Relaxed structures: Pm-3m RuAl(100) on C2/m Ga2O3(100)

2 cells of RuAl(100) on 1 of Ga2O3(100), with [010] along [010]; the film is strained by +2.1% and −2.5% in the plane and +0.4% along its normal. The learned potential PET-MAD placed the film on the substrate, for up to three pairs of terminations. DFT then relaxed up to 6 Å on each side of the interface, with the rest of the substrate held and the rest of the film rigid, and the same atoms of each slab alone.

The interface (8 Al, 16 Ga, 24 O and 8 Ru atoms), relaxed in r2SCAN+rVV10:
56
Lattice="3.0397 0 0 0 5.807 0 0 0 48" pbc="T T F"
O 1.518 1.219 7.073
O 1.52 4.522 7.091
Ga 3.038 5.777 7.35
Ga 1.519 2.866 7.951
O 3.039 2.854 9.013
O 0 5.8 9.241
Ga 1.52 5.769 10.255
Ga 3.038 2.958 10.961
O 1.518 4.153 11.096
O 1.519 1.573 11.166
O 0 2.749 12.985
O 0 0.141 13.073
Ga 1.52 1.353 13.153
Ga 0 4.341 13.96
O 1.52 4.299 14.999
O 1.52 1.485 15.083
Ga 0 1.442 16.122
Ga 1.52 4.431 16.93
O 0 5.643 17.009
O 0 3.035 17.098
O 1.52 4.206 18.926
O 1.52 1.599 19.014
Ga 0 2.811 19.094
Ga 1.52 5.799 19.902
O 0 5.756 20.941
O 0 2.943 21.024
Ga 1.52 2.9 22.063
Ga 0 0.081 22.871
O 1.52 1.293 22.951
O 1.52 4.492 23.039
O 0.002 5.661 24.885
O 0.002 3.012 24.981
Ga 1.522 4.23 24.983
Ga 0.002 1.42 25.926
O 1.52 4.375 26.887
O 1.522 1.417 26.997
Ga 0 4.335 27.861
O 3.039 0.034 28.921
O 3.039 2.823 28.909
Ga 1.52 1.425 29.014
Al 0 2.985 30.797
Al 0 5.679 30.803
Ru 1.52 1.429 31.895
Ru 1.52 4.331 32.161
Al 0 0.027 33.598
Al 0 2.829 33.598
Ru 1.52 1.428 35.077
Ru 1.52 4.331 35.097
Al 0.001 2.88 36.562
Al 0.001 5.783 36.562
Ru 1.522 1.429 38.056
Ru 1.522 4.332 38.056
Al 0.003 2.881 39.529
Al 0.003 5.784 39.529
Ru 1.523 1.429 40.93
Ru 1.523 4.333 40.93

The strained slab of Pm-3m RuAl(100) alone (8 Al and 8 Ru atoms), relaxed in r2SCAN+rVV10:
16
Lattice="3.0397 0 0 0 5.807 0 0 0 24" pbc="T T F"
Al 0.001 2.877 6.942
Al 0.001 5.781 6.942
Ru 1.521 1.426 8.172
Ru 1.521 4.329 8.172
Al 0.001 2.877 9.741
Al 0.001 5.781 9.741
Ru 1.521 1.426 11.225
Ru 1.521 4.329 11.225
Al 0.001 2.877 12.697
Al 0.001 5.781 12.697
Ru 1.522 1.426 14.191
Ru 1.522 4.33 14.191
Al 0.003 2.878 15.665
Al 0.003 5.782 15.665
Ru 1.523 1.427 17.065
Ru 1.523 4.331 17.065

The interface (8 Al, 16 Ga, 24 O and 8 Ru atoms), relaxed in r2SCAN+rVV10:
56
Lattice="3.0397 0 0 0 5.807 0 0 0 48" pbc="T T F"
O 1.518 1.219 6.928
O 1.52 4.522 6.947
Ga 3.038 5.777 7.205
Ga 1.519 2.866 7.806
O 3.039 2.854 8.868
O 0 5.8 9.096
Ga 1.52 5.769 10.111
Ga 3.038 2.958 10.817
O 1.519 1.573 11.021
O 1.518 4.153 10.952
O 0 2.749 12.84
O 0 0.141 12.928
Ga 1.52 1.353 13.008
Ga 0 4.341 13.816
O 1.52 1.485 14.939
O 1.52 4.299 14.855
Ga 0 1.442 15.977
Ga 1.52 4.431 16.785
O 0 5.643 16.865
O 0 3.035 16.953
O 1.52 4.206 18.782
O 1.52 1.599 18.87
Ga 0 2.811 18.95
Ga 1.52 5.799 19.757
O 0 5.756 20.796
O 0 2.943 20.88
Ga 1.52 2.9 21.919
Ga 0 0.081 22.726
O 1.52 1.293 22.806
O 1.52 4.492 22.894
O 3.038 5.665 24.724
O 3.036 3.038 24.808
Ga 1.517 4.249 24.863
Ga 3.036 1.441 25.731
O 1.516 1.425 26.771
O 1.513 4.379 26.779
Ga 3.032 4.354 27.782
O 3.031 0.134 28.728
O 3.031 2.757 28.706
Ga 1.512 1.447 28.759
Ru 0.043 2.855 30.913
Ru 0.042 5.785 30.918
Al 1.562 1.417 32.348
Al 1.559 4.321 32.325
Ru 0.041 2.872 33.819
Ru 0.041 5.766 33.822
Al 1.559 1.417 35.326
Al 1.56 4.319 35.33
Ru 0.039 2.868 36.817
Ru 0.039 5.772 36.817
Al 1.559 1.416 38.271
Al 1.559 4.32 38.271
Ru 0.039 2.867 39.827
Ru 0.039 5.771 39.827
Al 1.559 1.419 41.1
Al 1.559 4.322 41.1

The strained slab of Pm-3m RuAl(100) alone (8 Al and 8 Ru atoms), relaxed in r2SCAN+rVV10:
16
Lattice="3.0397 0 0 0 5.807 0 0 0 24" pbc="T T F"
Ru 0.021 2.869 6.96
Ru 0.021 5.77 6.96
Al 1.541 1.416 8.348
Al 1.541 4.32 8.356
Ru 0.021 2.866 9.819
Ru 0.021 5.773 9.819
Al 1.541 1.416 11.322
Al 1.541 4.32 11.317
Ru 0.021 2.868 12.794
Ru 0.021 5.771 12.794
Al 1.542 1.416 14.248
Al 1.542 4.319 14.248
Ru 0.021 2.867 15.804
Ru 0.021 5.77 15.804
Al 1.541 1.418 17.078
Al 1.541 4.322 17.078
